Relaxed point defects in SiSr23O24 (Cm)

Each is one defect in a periodic cell, named by the atoms that it adds and removes. Nearby atoms may have rearranged, and its site needn't be the most stable one. Unless it was free, the lattice is the bulk crystal's, which may come from another functional.

One Sr vacancy (O48Si2Sr45), relaxed in r2SCAN:
95
Lattice="-10.3062 0 -0.0307 -20.5223 0 10.9318 -20.6123 14.5681 -0.0613" pbc="T T T"
O -1.493 0 0.028
O -12.875 3.597 -0.012
O -7.728 3.611 -0.008
O -18.457 7.284 -0.035
O -23.181 10.971 -0.043
O -18.034 10.957 -0.039
O -13.339 7.284 0.193
Si -15.117 7.284 0.485
Si -10.289 0 0.689
O -15.294 5.889 1.593
O -25.6 8.68 1.562
O -30.893 13.176 1.594
O -10.281 1.392 1.655
Sr -18.014 5.539 1.68
Sr -18.014 9.03 1.68
Sr -28.229 12.748 1.728
Sr -12.942 1.798 1.781
Sr -7.616 1.82 1.79
O -20.618 5.392 1.763
Sr -23.132 9.159 1.824
O -20.618 9.176 1.763
O -25.738 12.575 1.845
Sr -23.248 12.77 1.751
O -15.432 1.993 1.875
Sr -12.826 5.409 1.855
O -18.01 3.624 3.538
O -28.316 10.944 3.507
Sr -15.429 0 3.566
O -12.847 0 3.588
O -7.699 0 3.592
O -12.819 3.59 3.592
Sr -20.549 3.683 3.638
O -23.118 7.284 3.63
Sr -20.56 7.284 3.592
O -17.983 7.284 3.583
Sr -30.855 10.885 3.607
Sr -25.737 10.954 3.634
O -23.125 10.978 3.561
Sr -15.43 3.614 3.665
Sr -25.711 7.284 3.687
Sr -10.269 0 3.812
O -30.868 9.085 5.33
O -36.03 12.771 5.294
O -20.563 1.845 5.385
O -15.417 1.797 5.355
Sr -28.276 5.475 5.429
O -25.712 5.467 5.356
O -20.562 5.483 5.36
Sr -33.46 9.096 5.435
Sr -28.276 9.093 5.429
O -25.712 9.101 5.356
O -30.869 12.723 5.354
Sr -38.601 12.762 5.401
Sr -33.452 12.761 5.42
Sr -23.146 1.808 5.451
Sr -17.988 1.806 5.462
Sr -23.154 5.472 5.466
Sr -36.036 10.992 7.145
O -28.312 3.633 7.205
Sr -25.73 3.576 7.175
O -23.124 3.63 7.242
Sr -20.554 3.711 7.23
O -38.618 10.935 7.174
O -33.43 10.938 7.211
Sr -30.86 10.857 7.2
O -23.109 0 7.303
O -17.991 0 7.306
O -33.45 7.284 7.27
Sr -30.869 7.284 7.29
O -28.29 7.284 7.256
Sr -15.4 0 7.428
Sr -25.713 7.284 7.414
Sr -20.548 0 7.468
O -25.701 5.222 8.843
O -36.007 9.346 8.813
O -41.157 12.527 8.845
O -20.545 2.041 8.906
O -36.001 12.661 8.936
O -25.695 1.907 8.967
Sr -43.666 12.75 9.028
Sr -38.647 12.736 9.037
Sr -28.341 1.832 9.068
Sr -23.054 1.818 9.089
Sr -33.569 5.428 9.064
O -30.95 5.483 9.087
Sr -28.164 5.522 9.145
Sr -38.47 9.046 9.115
Sr -33.569 9.14 9.064
O -30.95 9.085 9.087
Sr -30.834 3.607 10.792
Sr -25.674 3.562 10.783
Sr -41.14 10.961 10.761
Sr -35.98 11.007 10.753
O -29.319 0 10.9
Sr -30.958 7.284 10.876
